Relaxed structures: Fm-3m Co2MnSi(110) on Cmcm La3TaO7(001)

2 cells of Co2MnSi(110) on 1 of La3TaO7(001), with [1-12] along [1-10]; the film is strained by +0.2% and −4.5% in the plane and +2.3% along its normal. The learned potential PET-MAD placed the film on the substrate, for up to three pairs of terminations. DFT then relaxed up to 6 Å on each side of the interface, with the rest of the substrate held and the rest of the film rigid, and the same atoms of each slab alone.

The interface (24 Co, 15 La, 12 Mn, 35 O, 12 Si and 5 Ta atoms), relaxed in r2SCAN+rVV10:
103
Lattice="6.7355 0 0 2.5273 6.2433 0 0 0 43.2" pbc="T T F"
O 4.942 2.657 6.741
La 3.519 0.588 6.815
O 1.303 1.067 6.772
La 7.394 3.206 6.824
O 7.79 5.439 6.775
O 2.672 3.551 8.306
O 4.972 5.099 8.304
La 2.635 6.086 8.508
Ta 4.609 3.154 8.573
O 4.149 1.249 8.939
O 6.547 2.858 8.944
O 1.314 0.623 10.515
O 4.334 3.562 10.546
O 8.193 5.261 10.51
La 1.709 2.925 10.556
La 5.91 5.756 10.557
O 4.259 1.185 12.194
O 6.566 2.741 12.194
La 0 0 12.461
Ta 4.631 3.122 12.461
O 2.697 3.503 12.727
O 5.004 5.058 12.727
La 3.373 0.456 14.398
O 1.095 0.97 14.398
O 4.904 2.717 14.398
La 7.574 3.288 14.398
O 7.953 5.592 14.398
O 2.697 3.503 16.068
O 5.004 5.058 16.068
La 0 0 16.335
Ta 4.631 3.122 16.335
O 4.259 1.185 16.602
O 6.566 2.741 16.602
O 1.31 0.651 18.272
La 1.688 2.955 18.272
O 4.358 3.527 18.272
O 8.168 5.273 18.272
La 5.89 5.787 18.272
O 4.282 1.173 19.893
O 6.563 2.747 19.974
La 6.674 0.132 20.147
Ta 4.598 3.139 20.244
O 2.683 3.407 20.534
O 4.986 5.052 20.477
O 7.965 5.636 22.037
La 3.348 0.501 22.093
O 1.077 1.031 22.142
O 4.898 2.616 22.151
La 7.469 3.374 22.213
O 5.421 4.832 23.513
La 6.604 0.13 23.89
O 2.719 3.815 23.948
Ta 4.554 3.285 24.127
O 4.346 1.217 24.248
O 6.692 2.563 24.438
Mn 4.328 0.979 26.131
Mn 2.285 3.983 26.141
Si 6.634 2.48 26.199
Co 2.066 1.59 26.493
Co 6.707 4.826 26.465
Co 6.582 0.161 26.558
Co 4.542 3.309 26.572
Si 4.519 5.556 26.579
Co 7.845 3.261 28.349
Co 3.216 0.156 28.423
Co 5.472 1.676 28.379
Si 3.286 2.463 28.395
Co 3.366 4.783 28.436
Si 7.911 5.585 28.392
Mn 0.97 0.919 28.461
Mn 5.648 4.043 28.469
Co 6.563 0.131 30.406
Mn 4.354 0.916 30.402
Co 2.128 1.681 30.405
Si 6.664 2.47 30.375
Co 4.465 3.257 30.404
Mn 2.231 4.02 30.4
Co 6.766 4.809 30.416
Si 4.556 5.589 30.401
Co 3.188 0.128 32.389
Mn 0.978 0.908 32.389
Co 5.504 1.689 32.389
Si 3.294 2.469 32.389
Co 7.819 3.249 32.389
Mn 5.609 4.03 32.389
Co 3.4 4.81 32.389
Si 7.925 5.591 32.389
Co 6.556 0.128 34.405
Mn 4.346 0.908 34.405
Co 2.136 1.689 34.405
Si 6.661 2.469 34.405
Co 4.452 3.249 34.405
Mn 2.242 4.03 34.405
Co 6.767 4.81 34.405
Si 4.557 5.591 34.405
Co 3.188 0.128 36.422
Mn 0.978 0.908 36.422
Co 5.504 1.689 36.422
Si 3.294 2.469 36.422
Co 7.819 3.249 36.422
Mn 5.609 4.03 36.422
Co 3.4 4.81 36.422
Si 7.925 5.591 36.422

The slab of Cmcm La3TaO7(001) alone (15 La, 35 O and 5 Ta atoms), relaxed in r2SCAN+rVV10:
55
Lattice="6.7355 0 0 2.5273 6.2433 0 0 0 32" pbc="T T F"
O 4.942 2.657 7.032
La 3.519 0.588 7.107
O 1.303 1.067 7.064
La 7.394 3.206 7.115
O 7.79 5.439 7.066
O 2.672 3.551 8.598
O 4.972 5.099 8.595
La 2.635 6.086 8.8
Ta 4.609 3.154 8.864
O 4.149 1.249 9.231
O 6.547 2.858 9.236
O 1.314 0.623 10.806
La 1.709 2.925 10.847
O 4.334 3.562 10.838
O 8.193 5.261 10.802
La 5.91 5.756 10.849
O 4.259 1.185 12.485
O 6.566 2.741 12.485
La 0 0 12.752
Ta 4.631 3.122 12.752
O 2.697 3.503 13.019
O 5.004 5.058 13.019
La 3.373 0.456 14.689
O 1.095 0.97 14.689
O 4.904 2.717 14.689
La 7.574 3.288 14.689
O 7.953 5.592 14.689
O 2.697 3.503 16.36
O 5.004 5.058 16.36
La 0 0 16.627
Ta 4.631 3.122 16.627
O 4.259 1.185 16.893
O 6.566 2.741 16.893
O 1.31 0.651 18.564
La 1.688 2.955 18.564
O 4.358 3.527 18.564
O 8.168 5.273 18.564
La 5.89 5.787 18.564
O 4.203 1.19 20.218
La 2.637 6.173 20.515
O 6.494 2.682 20.591
Ta 4.587 3.099 20.55
O 2.606 3.64 20.605
O 4.896 5.065 20.674
La 3.532 0.182 22.427
O 4.05 2.665 22.453
La 8.011 3.207 22.599
O 8.306 5.56 22.561
O 1.303 0.86 22.685
O 5.953 4.229 23.135
Ta 4.924 3.001 24.197
La 6.754 0.133 24.476
O 4.5 1.115 24.482
O 6.721 2.442 24.759
O 3.723 4.171 25

The strained slab of Fm-3m Co2MnSi(110) alone (24 Co, 12 Mn and 12 Si atoms), relaxed in r2SCAN+rVV10:
48
Lattice="6.7355 0 0 2.5273 6.2433 0 0 0 24" pbc="T T F"
Mn 4.555 1.026 6.96
Mn 2.451 4.148 6.96
Co 6.837 0.294 7.054
Co 2.273 1.758 7.054
Si 6.87 2.587 7.135
Co 4.733 3.416 7.054
Co 6.904 4.88 7.054
Si 4.766 5.708 7.135
Co 3.42 0.261 9.041
Co 5.69 1.791 9.042
Si 3.503 2.587 8.992
Co 8.051 3.383 9.041
Co 3.586 4.913 9.042
Si 8.134 5.708 8.992
Mn 1.187 1.026 9.056
Mn 5.818 4.148 9.056
Co 6.774 0.252 11.024
Mn 4.555 1.026 11.031
Co 2.336 1.8 11.024
Si 6.87 2.587 11.021
Co 4.67 3.373 11.024
Mn 2.451 4.148 11.031
Co 6.967 4.922 11.024
Si 4.766 5.708 11.021
Co 3.397 0.245 13.008
Mn 1.187 1.026 13.008
Co 5.713 1.806 13.008
Si 3.503 2.587 13.008
Co 8.028 3.367 13.008
Mn 5.818 4.148 13.008
Co 3.609 4.928 13.008
Si 8.134 5.708 13.008
Co 6.765 0.245 15.025
Mn 4.555 1.026 15.025
Co 2.345 1.806 15.025
Si 6.87 2.587 15.025
Co 4.661 3.367 15.025
Mn 2.451 4.148 15.025
Co 6.976 4.928 15.025
Si 4.766 5.708 15.025
Co 3.397 0.245 17.041
Mn 1.187 1.026 17.041
Co 5.713 1.806 17.041
Si 3.503 2.587 17.041
Co 8.028 3.367 17.041
Mn 5.818 4.148 17.041
Co 3.609 4.928 17.041
Si 8.134 5.708 17.041

The interface (24 Co, 15 La, 12 Mn, 35 O, 12 Si and 5 Ta atoms), relaxed in r2SCAN+rVV10:
103
Lattice="6.7355 0 0 2.5273 6.2433 0 0 0 44.8" pbc="T T F"
O 4.205 1.31 7.118
O 6.467 2.835 7.128
La 2.646 6.072 7.42
Ta 4.634 3.112 7.53
O 2.695 3.694 7.545
O 4.831 5.125 7.553
La 3.385 0.312 9.141
La 7.707 3.225 9.142
O 1.088 0.894 9.218
O 8.033 5.574 9.212
O 4.884 2.718 9.338
O 2.713 3.517 10.983
O 4.992 5.045 10.978
La 2.553 6.205 11.229
Ta 4.653 3.091 11.282
O 4.268 1.169 11.486
O 6.578 2.725 11.481
O 1.31 0.651 13.169
La 1.688 2.955 13.169
O 4.358 3.527 13.169
O 8.168 5.273 13.169
La 5.89 5.787 13.169
O 4.259 1.185 14.839
O 6.566 2.741 14.839
La 0 0 15.106
Ta 4.631 3.122 15.106
O 2.697 3.503 15.373
O 5.004 5.058 15.373
La 3.373 0.456 17.043
O 1.095 0.97 17.043
O 4.904 2.717 17.043
La 7.574 3.288 17.043
O 7.953 5.592 17.043
O 2.697 3.503 18.714
O 5.004 5.058 18.714
La 0 0 18.98
Ta 4.631 3.122 18.98
O 4.259 1.185 19.247
O 6.566 2.741 19.247
La 1.727 2.932 20.9
O 4.318 3.561 20.901
O 8.197 5.267 20.913
La 5.917 5.734 20.895
O 1.322 0.623 20.95
O 4.229 1.232 22.506
O 6.543 2.974 22.465
Ta 4.625 3.145 22.883
La 2.653 6.113 22.883
O 2.691 3.619 23.136
O 5.017 5.107 23.171
O 1.299 1.173 24.401
La 3.448 0.593 24.643
O 4.958 2.627 24.709
La 7.41 3.266 24.652
O 8.034 5.598 25.087
Mn 8.251 5.774 26.927
Mn 3.663 2.728 27.364
Co 5.918 1.91 27.534
Co 3.502 0.319 27.603
Si 1.37 1.169 27.576
Co 8.114 3.459 27.598
Si 5.953 4.266 27.639
Co 3.797 5.119 27.555
Co 6.87 0.335 29.464
Si 4.708 1.132 29.457
Co 2.52 1.941 29.504
Mn 7.008 2.687 29.521
Co 4.779 3.464 29.502
Si 2.595 4.275 29.456
Co 7.158 5.063 29.48
Mn 4.9 5.823 29.534
Co 3.533 0.353 31.484
Si 1.328 1.137 31.467
Co 5.865 1.925 31.482
Mn 3.647 2.7 31.492
Co 1.428 3.474 31.48
Si 5.97 4.264 31.473
Co 3.76 5.045 31.485
Mn 8.28 5.823 31.477
Co 0.175 0.355 33.466
Si 4.701 1.136 33.466
Co 2.491 1.916 33.466
Mn 7.017 2.696 33.466
Co 4.807 3.477 33.466
Si 2.597 4.257 33.466
Co 7.122 5.038 33.466
Mn 4.912 5.818 33.466
Co 3.543 0.355 35.483
Si 1.333 1.136 35.483
Co 5.859 1.916 35.483
Mn 3.649 2.696 35.483
Co 1.439 3.477 35.483
Si 5.965 4.257 35.483
Co 3.755 5.038 35.483
Mn 8.28 5.818 35.483
Co 0.175 0.355 37.499
Si 4.701 1.136 37.499
Co 2.491 1.916 37.499
Mn 7.017 2.696 37.499
Co 4.807 3.477 37.499
Si 2.597 4.257 37.499
Co 7.122 5.038 37.499
Mn 4.912 5.818 37.499

The slab of Cmcm La3TaO7(001) alone (15 La, 35 O and 5 Ta atoms), relaxed in r2SCAN+rVV10:
55
Lattice="6.7355 0 0 2.5273 6.2433 0 0 0 30.72" pbc="T T F"
O 4.205 1.31 6.574
O 6.467 2.835 6.584
La 2.646 6.072 6.875
Ta 4.634 3.112 6.986
O 2.695 3.694 7.001
O 4.831 5.125 7.008
La 3.385 0.312 8.597
La 7.707 3.225 8.598
O 1.088 0.894 8.674
O 8.033 5.574 8.668
O 4.884 2.718 8.793
O 2.713 3.517 10.439
O 4.992 5.045 10.434
Ta 4.653 3.091 10.738
La 2.553 6.205 10.684
O 4.268 1.169 10.942
O 6.578 2.725 10.936
O 1.31 0.651 12.624
La 1.688 2.955 12.624
O 4.358 3.527 12.624
O 8.168 5.273 12.624
La 5.89 5.787 12.624
O 4.259 1.185 14.295
O 6.566 2.741 14.295
La 0 0 14.562
Ta 4.631 3.122 14.562
O 2.697 3.503 14.828
O 5.004 5.058 14.828
La 3.373 0.456 16.499
O 1.095 0.97 16.499
O 4.904 2.717 16.499
La 7.574 3.288 16.499
O 7.953 5.592 16.499
O 2.697 3.503 18.169
O 5.004 5.058 18.169
La 0 0 18.436
Ta 4.631 3.122 18.436
O 4.259 1.185 18.703
O 6.566 2.741 18.703
La 1.72 2.924 20.346
La 5.907 5.746 20.346
O 1.315 0.625 20.395
O 4.335 3.561 20.358
O 8.19 5.258 20.394
O 4.158 1.252 21.955
O 6.542 2.861 21.955
Ta 4.607 3.157 22.334
La 2.629 6.091 22.388
O 2.668 3.551 22.599
O 4.968 5.103 22.599
La 3.51 0.601 24.072
O 1.296 1.067 24.149
La 7.387 3.214 24.073
O 7.786 5.441 24.15
O 4.951 2.646 24.166
